Relaxed structures: Pm-3m SrTiO3(100) on F-43m BeSe(110)

6 cells of SrTiO3(100) on 5 of BeSe(110), with [012] along [1-11]; the film is strained by +4.5% and −1.5% in the plane and −0.6% along its normal. The learned potential PET-MAD placed the film on the substrate, for up to three pairs of terminations. DFT then relaxed up to 6 Å on each side of the interface, with the rest of the substrate held and the rest of the film rigid, and the same atoms of each slab alone.

The interface (50 Be, 90 O, 50 Se, 30 Sr and 30 Ti atoms), relaxed in r2SCAN+rVV10:
250
Lattice="-7.291 5.1555 0 -3.6455 -10.311 0 0 0 50.4" pbc="T T F"
Se -3.643 -9.103 6.851
Se -7.289 -3.948 6.851
Se -3.643 -3.948 6.851
Se -7.289 1.208 6.851
Se -3.643 1.208 6.851
Be -5.466 -8.102 7.399
Be -9.112 -2.946 7.399
Be -5.466 -2.946 7.399
Be -1.821 -2.946 7.399
Be -5.466 2.209 7.399
Be -3.643 -10.3 8.729
Be -7.288 -5.144 8.729
Be -3.643 -5.144 8.729
Be -7.288 0.011 8.729
Be -3.643 0.011 8.729
Se -9.112 -6.44 8.791
Se -5.467 -6.44 8.791
Se -9.112 -1.284 8.791
Se -5.467 -1.284 8.791
Se -1.821 -1.284 8.791
Se -3.645 -9.031 10.598
Be -5.467 -7.738 10.62
Se -7.29 -3.875 10.598
Se -3.645 -3.875 10.598
Be -9.112 -2.582 10.62
Be -5.467 -2.582 10.62
Be -1.821 -2.582 10.62
Se -7.29 1.28 10.598
Se -3.645 1.28 10.598
Be -5.467 2.573 10.62
Se -5.468 -6.444 12.419
Be -7.291 -5.155 12.419
Be -3.646 -5.156 12.419
Se -9.114 -1.289 12.419
Se -5.468 -1.289 12.419
Se -1.823 -1.289 12.419
Be -7.291 0 12.419
Be -3.646 0 12.419
Be 0 0 12.419
Se -5.468 3.867 12.419
Se -3.646 -9.022 14.242
Be -5.468 -7.733 14.242
Se -7.291 -3.867 14.242
Se -3.646 -3.867 14.242
Be -9.114 -2.578 14.242
Be -5.468 -2.578 14.242
Be -1.823 -2.578 14.242
Se -7.291 1.289 14.242
Se -3.646 1.289 14.242
Be -5.468 2.578 14.242
Se -5.468 -6.444 16.065
Be -7.291 -5.155 16.065
Be -3.646 -5.156 16.065
Se -9.114 -1.289 16.065
Se -5.468 -1.289 16.065
Se -1.823 -1.289 16.065
Be -7.291 0 16.065
Be -3.646 0 16.065
Be 0 0 16.065
Se -5.468 3.867 16.065
Se -3.646 -9.022 17.888
Be -5.468 -7.733 17.888
Se -7.291 -3.867 17.888
Se -3.646 -3.867 17.888
Be -9.114 -2.578 17.888
Be -5.468 -2.578 17.888
Be -1.823 -2.578 17.888
Se -7.291 1.289 17.888
Se -3.646 1.289 17.888
Be -5.468 2.578 17.888
Se -5.459 -6.471 19.728
Be -7.286 -5.173 19.69
Be -3.645 -5.169 19.674
Be -10.928 -5.142 19.736
Se -9.111 -1.298 19.705
Se -5.476 -1.284 19.711
Se -1.817 -1.281 19.704
Be -7.3 0.012 19.697
Be -3.638 0.001 19.692
Se -5.464 3.86 19.717
Se -7.302 -3.863 21.512
Se -3.643 -3.824 21.469
Be -5.492 -2.584 21.544
Se -7.301 1.346 21.528
Se -3.633 1.306 21.518
Se -3.622 -9.085 21.594
Be -5.388 -7.781 21.583
Be -9.154 -2.588 21.558
Be -1.849 -2.525 21.565
Be -5.439 2.597 21.586
Be -3.585 -5.439 22.858
Be -7.336 -0.323 22.877
Be -7.242 -5.463 22.96
Be -3.703 -0.285 22.961
Se -5.381 -6.444 23.421
Se -5.544 -1.36 23.407
Se -9.122 -1.349 23.406
Se -1.914 -1.329 23.433
Se -5.366 3.759 23.456
Be -7.302 5.096 23.558
O -3.666 -9.633 24.859
O -3.519 1.079 25.91
O -5.533 -3.976 26.073
Ti -4.857 -5.721 26.21
O -2.697 -4.724 26.186
Ti -9.991 -3.763 26.163
O -8.233 -3.117 26.204
Ti -6.537 -2.226 26.228
O -7.301 -0.552 26.155
Ti -3.052 -0.631 26.209
O -6.373 2.019 26.218
Ti -4.813 2.932 26.185
O -3.685 -7.329 26.32
O -1.744 -2.162 26.346
Ti -8.398 1.23 26.274
O -6.436 -6.547 26.35
O -9.108 -5.728 26.444
O -4.617 -1.428 26.425
Sr -5.585 -8.24 28.025
Sr -7.354 -4.841 28.047
O -10.386 -4.066 28.032
Sr -3.741 -3.169 28.041
Sr -9.224 -1.324 28.026
O -2.684 -0.378 28.034
Sr -5.617 0.339 28.043
O -4.659 -5.585 28.091
O -6.511 -2.311 28.066
O -8.248 1.107 28.103
O -4.578 2.681 28.085
Sr -7.332 3.747 28.067
O -9.222 -5.727 29.941
O -8.409 -3.129 29.94
O -3.812 -7.438 29.989
O -6.516 -6.59 29.997
Ti -4.565 -5.69 30.021
O -2.877 -4.864 30.033
Ti -10.06 -3.971 29.973
O -1.976 -2.296 29.971
Ti -6.373 -2.244 30.023
O -4.702 -1.432 29.952
O -7.417 -0.571 30.032
Ti -2.719 -0.504 30.015
Ti -8.211 1.196 30.047
O -6.538 2.029 30.032
Ti -4.55 2.893 29.998
O -5.638 -4.001 30.057
O -1.046 0.275 30.103
O -3.78 1.123 30.089
Sr -5.564 -8.283 31.942
O -4.652 -5.706 31.942
Sr -7.386 -4.846 31.942
O -10.12 -3.987 31.942
Sr -3.741 -3.128 31.942
O -6.475 -2.269 31.942
Sr -9.209 -1.409 31.942
O -2.829 -0.55 31.942
Sr -5.564 0.309 31.942
O -8.298 1.168 31.942
O -4.652 2.887 31.942
Sr -7.386 3.746 31.942
O -3.741 -7.424 33.882
O -6.475 -6.565 33.882
O -9.209 -5.706 33.882
Ti -4.652 -5.706 33.882
O -2.829 -4.846 33.882
Ti -10.12 -3.987 33.882
O -5.564 -3.987 33.882
O -8.298 -3.128 33.882
Ti -6.475 -2.269 33.882
O -1.918 -2.269 33.882
O -4.652 -1.409 33.882
O -7.386 -0.55 33.882
Ti -2.829 -0.55 33.882
O -1.007 0.309 33.882
Ti -8.298 1.168 33.882
O -3.741 1.168 33.882
O -6.475 2.028 33.882
Ti -4.652 2.887 33.882
Sr -5.564 -8.283 35.821
O -4.652 -5.706 35.821
Sr -7.386 -4.846 35.821
O -10.12 -3.987 35.821
Sr -3.741 -3.128 35.821
O -6.475 -2.269 35.821
Sr -9.209 -1.409 35.821
O -2.829 -0.55 35.821
Sr -5.564 0.309 35.821
O -8.298 1.168 35.821
O -4.652 2.887 35.821
Sr -7.386 3.746 35.821
O -3.741 -7.424 37.761
O -6.475 -6.565 37.761
O -9.209 -5.706 37.761
Ti -4.652 -5.706 37.761
O -2.829 -4.846 37.761
Ti -10.12 -3.987 37.761
O -5.564 -3.987 37.761
O -8.298 -3.128 37.761
Ti -6.475 -2.269 37.761
O -1.918 -2.269 37.761
O -4.652 -1.409 37.761
O -7.386 -0.55 37.761
Ti -2.829 -0.55 37.761
O -1.007 0.309 37.761
Ti -8.298 1.168 37.761
O -3.741 1.168 37.761
O -6.475 2.028 37.761
Ti -4.652 2.887 37.761
Sr -5.505 -8.283 39.632
Sr -7.328 -4.846 39.632
Sr -3.682 -3.127 39.632
Sr -9.151 -1.409 39.632
Sr -5.505 0.31 39.632
Sr -7.328 3.747 39.632
O -4.684 -5.711 39.682
O -10.153 -3.992 39.682
O -6.507 -2.274 39.682
O -2.862 -0.555 39.682
O -8.33 1.163 39.682
O -4.684 2.882 39.682
O -3.752 -7.433 41.622
O -6.502 -6.581 41.633
O -9.22 -5.714 41.622
O -2.856 -4.863 41.633
O -5.575 -3.996 41.622
O -8.325 -3.144 41.633
O -1.929 -2.277 41.622
O -4.679 -1.426 41.633
O -7.398 -0.559 41.622
O -1.034 0.292 41.633
O -3.752 1.16 41.622
O -6.502 2.011 41.633
Ti -4.548 -5.691 41.675
Ti -10.017 -3.973 41.675
Ti -6.371 -2.254 41.675
Ti -2.726 -0.536 41.675
Ti -8.194 1.183 41.675
Ti -4.548 2.901 41.675
Sr -5.437 -8.273 43.341
Sr -7.26 -4.836 43.341
Sr -3.614 -3.117 43.341
Sr -9.082 -1.399 43.341
Sr -5.437 0.32 43.341
Sr -7.26 3.757 43.341
O -4.722 -5.718 43.558
O -10.19 -3.999 43.558
O -6.545 -2.28 43.558
O -2.899 -0.562 43.558
O -8.367 1.156 43.558
O -4.722 2.875 43.558

The strained slab of Pm-3m SrTiO3(100) alone (90 O, 30 Sr and 30 Ti atoms), relaxed in r2SCAN+rVV10:
150
Lattice="-7.291 5.1555 0 -3.6455 -10.311 0 0 0 30.72" pbc="T T F"
O -3.657 -7.409 6.637
O -9.125 -5.691 6.638
O -5.48 -3.972 6.637
O -1.834 -2.254 6.637
O -7.303 -0.535 6.638
O -3.657 1.183 6.637
O -6.37 -6.538 6.746
O -2.725 -4.819 6.746
O -8.193 -3.101 6.746
O -4.548 -1.382 6.746
O -0.902 0.336 6.746
O -6.371 2.054 6.746
Ti -4.785 -5.702 6.769
Ti -10.253 -3.983 6.769
Ti -6.607 -2.265 6.769
Ti -2.962 -0.547 6.769
Ti -8.43 1.172 6.769
Ti -4.785 2.89 6.769
Sr -5.661 -8.28 8.497
Sr -7.484 -4.843 8.497
Sr -3.838 -3.125 8.497
Sr -9.307 -1.406 8.497
Sr -5.661 0.312 8.497
Sr -7.484 3.75 8.497
O -4.588 -5.696 8.601
O -10.056 -3.977 8.601
O -6.411 -2.259 8.601
O -2.766 -0.541 8.601
O -8.234 1.178 8.601
O -4.588 2.896 8.601
O -3.672 -7.4 10.544
O -6.404 -6.548 10.545
O -9.14 -5.682 10.544
O -2.759 -4.829 10.544
O -5.494 -3.963 10.544
O -8.227 -3.111 10.545
O -1.849 -2.244 10.544
O -4.581 -1.392 10.545
O -7.317 -0.526 10.544
O -0.936 0.326 10.544
O -3.671 1.192 10.544
O -6.404 2.045 10.545
Ti -4.769 -5.702 10.555
Ti -10.237 -3.983 10.555
Ti -6.592 -2.265 10.555
Ti -2.946 -0.546 10.555
Ti -8.415 1.172 10.555
Ti -4.769 2.891 10.555
Sr -5.56 -8.282 12.473
O -4.648 -5.704 12.473
Sr -7.382 -4.845 12.473
O -10.116 -3.985 12.473
Sr -3.737 -3.126 12.473
O -6.471 -2.267 12.473
Sr -9.205 -1.408 12.473
O -2.826 -0.548 12.473
Sr -5.56 0.311 12.473
O -8.294 1.17 12.473
O -4.648 2.889 12.473
Sr -7.382 3.748 12.473
O -3.737 -7.422 14.412
O -6.471 -6.563 14.412
O -9.205 -5.704 14.412
Ti -4.648 -5.704 14.412
O -2.826 -4.845 14.412
Ti -10.116 -3.985 14.412
O -5.56 -3.985 14.412
O -8.294 -3.126 14.412
Ti -6.471 -2.267 14.412
O -1.914 -2.267 14.412
O -4.648 -1.408 14.412
O -7.382 -0.548 14.412
Ti -2.826 -0.548 14.412
O -1.003 0.311 14.412
Ti -8.294 1.17 14.412
O -3.737 1.17 14.412
O -6.471 2.029 14.412
Ti -4.648 2.889 14.412
Sr -5.56 -8.282 16.352
O -4.648 -5.704 16.352
Sr -7.382 -4.845 16.352
O -10.116 -3.985 16.352
Sr -3.737 -3.126 16.352
O -6.471 -2.267 16.352
Sr -9.205 -1.408 16.352
O -2.826 -0.548 16.352
Sr -5.56 0.311 16.352
O -8.294 1.17 16.352
O -4.648 2.889 16.352
Sr -7.382 3.748 16.352
O -3.737 -7.422 18.292
O -6.471 -6.563 18.292
O -9.205 -5.704 18.292
Ti -4.648 -5.704 18.292
O -2.826 -4.845 18.292
Ti -10.116 -3.985 18.292
O -5.56 -3.985 18.292
O -8.294 -3.126 18.292
Ti -6.471 -2.267 18.292
O -1.914 -2.267 18.292
O -4.648 -1.408 18.292
O -7.382 -0.548 18.292
Ti -2.826 -0.548 18.292
O -1.003 0.311 18.292
Ti -8.294 1.17 18.292
O -3.737 1.17 18.292
O -6.471 2.029 18.292
Ti -4.648 2.889 18.292
Sr -5.501 -8.281 20.163
O -4.681 -5.709 20.213
Sr -7.324 -4.844 20.163
O -10.149 -3.99 20.213
Sr -3.679 -3.126 20.163
O -6.503 -2.272 20.213
Sr -9.147 -1.407 20.163
O -2.858 -0.553 20.213
Sr -5.501 0.312 20.163
O -8.326 1.165 20.213
O -4.681 2.884 20.213
Sr -7.324 3.748 20.163
O -3.748 -7.431 22.153
O -6.498 -6.58 22.164
O -9.216 -5.713 22.153
Ti -4.544 -5.69 22.206
O -2.852 -4.861 22.164
Ti -10.013 -3.971 22.206
O -5.571 -3.994 22.153
O -8.321 -3.143 22.164
Ti -6.367 -2.252 22.206
O -1.925 -2.276 22.153
O -4.675 -1.424 22.164
O -7.394 -0.557 22.153
Ti -2.722 -0.534 22.206
O -1.03 0.294 22.164
Ti -8.19 1.185 22.206
O -3.748 1.161 22.153
O -6.498 2.013 22.164
Ti -4.544 2.903 22.206
Sr -5.433 -8.271 23.872
Sr -7.256 -4.834 23.872
Sr -3.61 -3.115 23.872
Sr -9.079 -1.397 23.872
Sr -5.433 0.322 23.872
Sr -7.256 3.759 23.872
O -4.718 -5.716 24.089
O -10.186 -3.997 24.089
O -6.541 -2.279 24.089
O -2.895 -0.56 24.089
O -8.364 1.158 24.089
O -4.718 2.877 24.089

The interface (50 Be, 90 O, 50 Se, 30 Sr and 30 Ti atoms), relaxed in r2SCAN+rVV10:
250
Lattice="-7.291 5.1555 0 -3.6455 -10.311 0 0 0 50.4" pbc="T T F"
Se -3.643 -9.103 6.715
Se -7.289 -3.948 6.715
Se -3.643 -3.948 6.715
Se -7.289 1.208 6.715
Se -3.643 1.208 6.715
Be -5.466 -8.102 7.263
Be -9.112 -2.946 7.263
Be -5.466 -2.946 7.263
Be -1.821 -2.946 7.263
Be -5.466 2.209 7.263
Be -3.643 -10.3 8.593
Be -7.288 -5.144 8.593
Be -3.643 -5.144 8.593
Be -7.288 0.011 8.593
Be -3.643 0.011 8.593
Se -9.112 -6.44 8.655
Se -5.467 -6.44 8.655
Se -9.112 -1.284 8.655
Se -5.467 -1.284 8.655
Se -1.821 -1.284 8.655
Se -3.645 -9.031 10.462
Be -5.467 -7.738 10.484
Se -7.29 -3.875 10.462
Se -3.645 -3.875 10.462
Be -9.112 -2.582 10.484
Be -5.467 -2.582 10.484
Be -1.821 -2.582 10.484
Se -7.29 1.28 10.462
Se -3.645 1.28 10.462
Be -5.467 2.573 10.484
Se -5.468 -6.444 12.284
Be -7.291 -5.155 12.284
Be -3.646 -5.156 12.284
Se -9.114 -1.289 12.284
Se -5.468 -1.289 12.284
Se -1.823 -1.289 12.284
Be -7.291 0 12.284
Be -3.646 0 12.284
Be 0 0 12.284
Se -5.468 3.867 12.284
Se -3.646 -9.022 14.106
Be -5.468 -7.733 14.106
Se -7.291 -3.867 14.106
Se -3.646 -3.867 14.106
Be -9.114 -2.578 14.106
Be -5.468 -2.578 14.106
Be -1.823 -2.578 14.106
Se -7.291 1.289 14.106
Se -3.646 1.289 14.106
Be -5.468 2.578 14.106
Se -5.468 -6.444 15.929
Be -7.291 -5.155 15.929
Be -3.646 -5.156 15.929
Se -9.114 -1.289 15.929
Se -5.468 -1.289 15.929
Se -1.823 -1.289 15.929
Be -7.291 0 15.929
Be -3.646 0 15.929
Be 0 0 15.929
Se -5.468 3.867 15.929
Se -3.646 -9.022 17.752
Be -5.468 -7.733 17.752
Se -7.291 -3.867 17.752
Se -3.646 -3.867 17.752
Be -9.114 -2.578 17.752
Be -5.468 -2.578 17.752
Be -1.823 -2.578 17.752
Se -7.291 1.289 17.752
Se -3.646 1.289 17.752
Be -5.468 2.578 17.752
Be -0.002 -0.005 19.546
Se -5.469 -6.448 19.575
Be -7.293 -5.154 19.561
Be -3.644 -5.158 19.561
Se -9.115 -1.299 19.581
Se -5.471 -1.302 19.578
Se -1.824 -1.301 19.58
Be -7.292 -0.007 19.56
Be -3.649 -0.008 19.555
Se -5.47 3.862 19.57
Se -3.644 -9.012 21.376
Be -5.478 -7.739 21.421
Se -7.294 -3.856 21.411
Se -3.642 -3.86 21.398
Be -9.115 -2.562 21.447
Se -7.294 1.285 21.396
Se -3.657 1.307 21.372
Be -5.49 2.591 21.427
Be -5.45 -2.559 21.452
Be -1.821 -2.569 21.454
Be -7.298 4.78 22.727
Be -7.329 -5.518 22.805
Be -3.629 -0.285 22.827
Be -3.654 -5.458 22.856
Be -7.276 -0.321 22.859
Se -5.482 -6.516 23.271
Se -9.108 -1.351 23.33
Se -5.44 -1.351 23.318
Se -1.829 -1.347 23.316
Se -5.501 3.764 23.317
O -8.311 -6.027 26.249
O -4.644 -4.402 26.207
O -6.649 -0.86 26.237
O -2.898 0.749 26.201
O -2.894 -7.894 26.26
O -1.012 -2.737 26.258
Sr -3.918 -1.843 26.425
Sr -5.784 1.623 26.444
Sr -5.754 -6.99 26.457
Sr -2.079 -5.266 26.472
Sr -7.623 -3.518 26.456
Sr -0.301 -0.101 26.46
Ti -3.034 -7.85 28.133
Ti -8.487 -6.114 28.127
Ti -4.84 -4.408 28.103
O -5.66 -2.662 28.101
Ti -1.197 -2.695 28.132
Ti -6.674 -0.962 28.126
O -2.01 -0.952 28.143
O -4.736 -0.097 28.137
Ti -3.037 0.742 28.106
O -3.842 2.482 28.148
O -4.744 -8.687 28.172
O -3.83 -6.108 28.171
O -6.533 -5.236 28.166
O -9.29 -4.38 28.219
O -2.902 -3.519 28.173
O -8.385 -1.799 28.188
O -6.546 3.37 28.156
O -7.463 0.78 28.253
O -2.929 -7.826 30.122
O -8.357 -6.121 30.113
O -4.736 -4.374 30.1
O -1.092 -2.647 30.119
O -6.535 -0.98 30.113
O -2.929 0.755 30.099
Sr -5.713 -6.973 30.16
Sr -2.072 -5.255 30.164
Sr -7.53 -3.536 30.164
Sr -3.889 -1.819 30.16
Sr -0.249 -0.097 30.164
Sr -5.707 1.62 30.163
O -4.759 -8.691 32.035
Ti -2.937 -7.832 32.035
Ti -8.405 -6.113 32.035
O -3.848 -6.113 32.035
O -6.582 -5.254 32.035
O -9.316 -4.395 32.035
Ti -4.759 -4.395 32.035
O -2.937 -3.535 32.035
O -5.671 -2.676 32.035
Ti -1.114 -2.676 32.035
O -8.405 -1.817 32.035
Ti -6.582 -0.958 32.035
O -2.025 -0.958 32.035
O -4.759 -0.098 32.035
O -7.494 0.761 32.035
Ti -2.937 0.761 32.035
O -3.848 2.479 32.035
O -6.582 3.339 32.035
O -2.937 -7.832 33.974
Sr -5.671 -6.972 33.974
O -8.405 -6.113 33.974
Sr -2.025 -5.254 33.974
O -4.759 -4.395 33.974
Sr -7.494 -3.535 33.974
O -1.114 -2.676 33.974
Sr -3.848 -1.817 33.974
O -6.582 -0.958 33.974
Sr -0.203 -0.099 33.974
O -2.937 0.761 33.974
Sr -5.671 1.62 33.974
O -4.759 -8.691 35.914
Ti -2.937 -7.832 35.914
Ti -8.405 -6.113 35.914
O -3.848 -6.113 35.914
O -6.582 -5.254 35.914
O -9.316 -4.395 35.914
Ti -4.759 -4.395 35.914
O -2.937 -3.535 35.914
O -5.671 -2.676 35.914
Ti -1.114 -2.676 35.914
O -8.405 -1.817 35.914
Ti -6.582 -0.958 35.914
O -2.025 -0.958 35.914
O -4.759 -0.098 35.914
O -7.494 0.761 35.914
Ti -2.937 0.761 35.914
O -3.848 2.479 35.914
O -6.582 3.339 35.914
O -2.937 -7.832 37.854
Sr -5.671 -6.972 37.854
O -8.405 -6.113 37.854
Sr -2.025 -5.254 37.854
O -4.759 -4.395 37.854
Sr -7.494 -3.535 37.854
O -1.114 -2.676 37.854
Sr -3.848 -1.817 37.854
O -6.582 -0.958 37.854
Sr -0.203 -0.099 37.854
O -2.937 0.761 37.854
Sr -5.671 1.62 37.854
O -4.692 -8.676 39.784
Ti -3.057 -7.83 39.767
Ti -8.525 -6.112 39.767
O -3.784 -6.092 39.782
O -6.515 -5.239 39.784
O -9.252 -4.373 39.782
Ti -4.879 -4.393 39.767
O -2.869 -3.521 39.784
O -5.607 -2.655 39.782
Ti -1.234 -2.675 39.767
O -8.338 -1.802 39.784
Ti -6.702 -0.956 39.767
O -1.961 -0.937 39.782
O -4.692 -0.084 39.784
O -7.43 0.782 39.782
Ti -3.057 0.762 39.767
O -3.784 2.501 39.782
O -6.515 3.353 39.784
O -2.88 -7.821 41.719
O -8.349 -6.102 41.719
O -4.703 -4.384 41.719
O -1.058 -2.665 41.719
O -6.526 -0.947 41.719
O -2.88 0.772 41.719
Sr -5.767 -6.977 41.825
Sr -2.122 -5.259 41.825
Sr -7.59 -3.54 41.825
Sr -3.945 -1.822 41.825
Sr -0.299 -0.103 41.825
Sr -5.767 1.615 41.825
O -4.659 -8.662 43.582
Ti -3.068 -7.845 43.551
Ti -8.536 -6.126 43.551
O -6.482 -5.225 43.582
Ti -4.891 -4.408 43.551
O -2.837 -3.506 43.582
Ti -1.245 -2.689 43.551
O -8.305 -1.788 43.582
Ti -6.713 -0.971 43.551
O -4.659 -0.069 43.582
Ti -3.068 0.748 43.551
O -6.482 3.368 43.582
O -3.778 -6.091 43.692
O -9.246 -4.372 43.692
O -5.601 -2.654 43.692
O -1.955 -0.935 43.692
O -7.424 0.783 43.692
O -3.778 2.502 43.692

The strained slab of Pm-3m SrTiO3(100) alone (90 O, 30 Sr and 30 Ti atoms), relaxed in r2SCAN+rVV10:
150
Lattice="-7.291 5.1555 0 -3.6455 -10.311 0 0 0 30.72" pbc="T T F"
O -2.869 -7.823 6.628
O -8.338 -6.104 6.628
O -4.694 -4.387 6.628
O -1.047 -2.666 6.628
O -6.514 -0.949 6.628
O -2.873 0.769 6.628
Sr -5.786 -6.973 6.849
Sr -2.14 -5.256 6.848
Sr -7.608 -3.538 6.849
Sr -3.962 -1.818 6.849
Sr -0.316 -0.101 6.849
Sr -5.783 1.618 6.849
Ti -3.034 -7.839 8.515
Ti -8.503 -6.121 8.516
Ti -4.857 -4.402 8.515
Ti -1.211 -2.684 8.514
Ti -6.679 -0.965 8.515
Ti -3.034 0.753 8.515
O -4.731 -8.671 8.558
O -3.83 -6.101 8.568
O -6.553 -5.235 8.56
O -9.299 -4.382 8.568
O -2.908 -3.516 8.559
O -5.653 -2.664 8.568
O -8.376 -1.798 8.559
O -2.007 -0.945 8.568
O -4.73 -0.079 8.561
O -7.476 0.773 8.567
O -3.831 2.492 8.568
O -6.553 3.357 8.56
O -2.909 -7.826 10.505
O -8.377 -6.108 10.505
O -4.731 -4.389 10.505
O -1.086 -2.671 10.505
O -6.555 -0.952 10.505
O -2.908 0.767 10.505
Sr -5.714 -6.969 10.56
Sr -2.067 -5.251 10.56
Sr -7.537 -3.532 10.56
Sr -3.891 -1.814 10.56
Sr -0.246 -0.095 10.56
Sr -5.714 1.623 10.56
O -4.758 -8.688 12.43
Ti -2.935 -7.829 12.43
Ti -8.403 -6.111 12.43
O -3.847 -6.111 12.43
O -6.581 -5.251 12.43
O -9.315 -4.392 12.43
Ti -4.758 -4.392 12.43
O -2.935 -3.533 12.43
O -5.669 -2.674 12.43
Ti -1.113 -2.674 12.43
O -8.403 -1.814 12.43
Ti -6.581 -0.955 12.43
O -2.024 -0.955 12.43
O -4.758 -0.096 12.43
O -7.492 0.763 12.43
Ti -2.935 0.764 12.43
O -3.847 2.482 12.43
O -6.581 3.341 12.43
O -2.935 -7.829 14.369
Sr -5.669 -6.97 14.369
O -8.403 -6.111 14.369
Sr -2.024 -5.251 14.369
O -4.758 -4.392 14.369
Sr -7.492 -3.533 14.369
O -1.113 -2.674 14.369
Sr -3.847 -1.814 14.369
O -6.581 -0.955 14.369
Sr -0.201 -0.096 14.369
O -2.935 0.764 14.369
Sr -5.669 1.623 14.369
O -4.758 -8.688 16.309
Ti -2.935 -7.829 16.309
Ti -8.403 -6.111 16.309
O -3.847 -6.111 16.309
O -6.581 -5.251 16.309
O -9.315 -4.392 16.309
Ti -4.758 -4.392 16.309
O -2.935 -3.533 16.309
O -5.669 -2.674 16.309
Ti -1.113 -2.674 16.309
O -8.403 -1.814 16.309
Ti -6.581 -0.955 16.309
O -2.024 -0.955 16.309
O -4.758 -0.096 16.309
O -7.492 0.763 16.309
Ti -2.935 0.764 16.309
O -3.847 2.482 16.309
O -6.581 3.341 16.309
O -2.935 -7.829 18.249
Sr -5.669 -6.97 18.249
O -8.403 -6.111 18.249
Sr -2.024 -5.251 18.249
O -4.758 -4.392 18.249
Sr -7.492 -3.533 18.249
O -1.113 -2.674 18.249
Sr -3.847 -1.814 18.249
O -6.581 -0.955 18.249
Sr -0.201 -0.096 18.249
O -2.935 0.764 18.249
Sr -5.669 1.623 18.249
O -4.691 -8.673 20.179
Ti -3.055 -7.827 20.163
Ti -8.523 -6.109 20.163
O -3.783 -6.089 20.177
O -6.514 -5.236 20.179
O -9.251 -4.371 20.177
Ti -4.878 -4.39 20.163
O -2.868 -3.518 20.179
O -5.605 -2.652 20.177
Ti -1.232 -2.672 20.163
O -8.336 -1.799 20.179
Ti -6.701 -0.953 20.163
O -1.96 -0.934 20.177
O -4.691 -0.081 20.179
O -7.428 0.785 20.177
Ti -3.055 0.765 20.163
O -3.783 2.503 20.177
O -6.514 3.356 20.179
O -2.879 -7.818 22.115
O -8.347 -6.099 22.115
O -4.702 -4.381 22.115
O -1.056 -2.662 22.115
O -6.524 -0.944 22.115
O -2.879 0.775 22.115
Sr -5.766 -6.974 22.221
Sr -2.121 -5.256 22.221
Sr -7.589 -3.538 22.221
Sr -3.943 -1.819 22.221
Sr -0.298 -0.1 22.221
Sr -5.766 1.618 22.221
Ti -3.066 -7.842 23.946
Ti -8.535 -6.123 23.946
Ti -4.889 -4.405 23.946
Ti -1.244 -2.686 23.946
Ti -6.712 -0.968 23.946
Ti -3.066 0.751 23.946
O -4.658 -8.659 23.977
O -6.481 -5.222 23.977
O -2.835 -3.503 23.977
O -8.303 -1.785 23.977
O -4.658 -0.067 23.977
O -6.481 3.37 23.977
O -3.777 -6.088 24.087
O -9.245 -4.37 24.087
O -5.599 -2.651 24.087
O -1.954 -0.932 24.087
O -7.422 0.786 24.087
O -3.777 2.505 24.087
